Relaxed structures from a DFT study of the gas-phase ligand exchange InCl3 + Si2H6 → InHCl2 + SiH3SiH2Cl

They can include metastable forms and fragments. Learned potentials proposed many of the starting structures.

The products' complex (3 Cl, 6 H, 1 In and 2 Si atoms, singlet), relaxed in ωB97X-D3(BJ):
12
pbc="F F F"
In -1.685 1.601 1.073
Cl -0.711 -0.816 1.723
Cl -1.443 1.178 -1.223
Cl 0.115 2.851 1.833
Si 0.02 -1.627 -0.108
H -1.178 -1.909 -0.923
H 0.597 -2.905 0.374
H -3.203 1.55 1.823
Si 1.613 -0.18 -1.009
H 2.932 -0.853 -0.858
H 1.329 0.018 -2.449
H 1.613 1.092 -0.254
